Relaxed point defects in TiVZr2N4 (R-3m)

Each is one defect in a periodic cell, named by the atoms that it adds and removes. Nearby atoms may have rearranged, and its site needn't be the most stable one. Unless it was free, the lattice is the bulk crystal's, which may come from another functional.

One interstitial H atom (HN32Ti8V8Zr16, net moment 0.2 μB), relaxed in r2SCAN with the lattice free:
65
Lattice="6.3158 -5.4742 0.0048 -0.0077 -10.9573 0.0107 -4.7394 -0.9062 -10.0083" pbc="T T T"
Ti 1.565 -17.33 -9.991
N 1.571 -15.506 -8.787
N 0 -12.761 -8.788
N -1.591 -10.021 -8.793
N 1.573 -10.019 -8.796
N -3.16 -7.281 -8.801
N 0 -7.276 -8.795
N -1.576 -4.542 -8.794
N -3.15 -1.803 -8.803
Zr 1.582 -13.669 -7.475
Zr -3.168 -10.94 -7.478
Zr -0.006 -10.936 -7.472
Zr -1.574 -8.197 -7.489
Zr 1.59 -8.191 -7.485
Zr -3.167 -5.468 -7.487
Zr -0.002 -5.448 -7.471
Zr -1.571 -2.712 -7.487
N 3.158 -14.554 -6.194
N -1.559 -11.851 -6.191
N 1.606 -11.843 -6.188
N -0.035 -9.144 -6.195
N 3.099 -9.088 -6.206
N -1.549 -6.354 -6.181
N 1.605 -6.364 -6.19
N -0.023 -3.631 -6.184
V 0.079 -12.779 -4.993
V 3.262 -12.728 -4.989
V -1.681 -10.053 -4.999
V 1.497 -10.028 -4.987
V 0.077 -7.431 -5.039
V 3.229 -7.282 -5.004
V -1.804 -4.48 -5.022
V 1.656 -4.463 -5.04
H -0.081 -5.452 -4.839
N 1.612 -13.673 -3.788
N -0.034 -10.948 -3.799
N 3.121 -10.937 -3.792
N -1.552 -8.211 -3.796
N 1.601 -8.213 -3.796
N -0.02 -5.463 -3.802
N 3.134 -5.467 -3.801
N -1.562 -2.732 -3.809
Zr 3.148 -14.591 -2.507
Zr 1.578 -11.854 -2.516
Zr -0.013 -9.118 -2.509
Zr 3.147 -9.116 -2.507
Zr 1.602 -6.388 -2.476
Zr 4.742 -6.375 -2.522
Zr -0.008 -3.609 -2.472
Zr 4.712 -11.87 -2.45
N 4.728 -15.508 -1.186
N 3.143 -12.773 -1.175
N 1.569 -10.029 -1.186
N 4.727 -10.023 -1.183
N 0.005 -7.298 -1.186
N 3.168 -7.29 -1.187
N 1.582 -4.548 -1.192
N 0.005 -1.797 -1.192
Ti 4.742 -13.674 0.01
Ti 3.161 -10.939 0.011
Ti 1.569 -8.192 0.007
Ti 4.733 -8.206 -0.01
Ti -0.005 -5.468 -0.001
Ti 3.161 -5.46 0.003
Ti 1.586 -2.727 -0.011
